Relaxed crystal structures

NiS3O9 (Cc), relaxed in r2SCAN+U:
{"group": "Cc", "cell": {"a": 13.49, "b": 7.14, "c": 9.301, "beta": 126.18}, "sites": [["Ni", "4a", 0, 0.2507, 0], ["S", "4a", 0.1162, 0.435, 0.81], ["S", "4a", 0.2242, -0.034, 0.8054], ["S", "4a", 0.3537, 0.4674, 0.6361], ["O", "4a", 0.0817, 0.2849, 0.6876], ["O", "4a", 0.061, 0.4341, 0.9056], ["O", "4a", 0.1088, 0.3771, 0.2413], ["O", "4a", 0.1651, 0.0857, 0.1205], ["O", "4a", 0.2625, 0.4004, 0.9569], ["O", "4a", 0.2843, 0.3096, 0.6241], ["O", "4a", 0.3558, 0.0635, 0.4207], ["O", "4a", 0.3892, 0.4, 0.277], ["O", "4a", 0.4547, 0.4273, 0.6246]]}
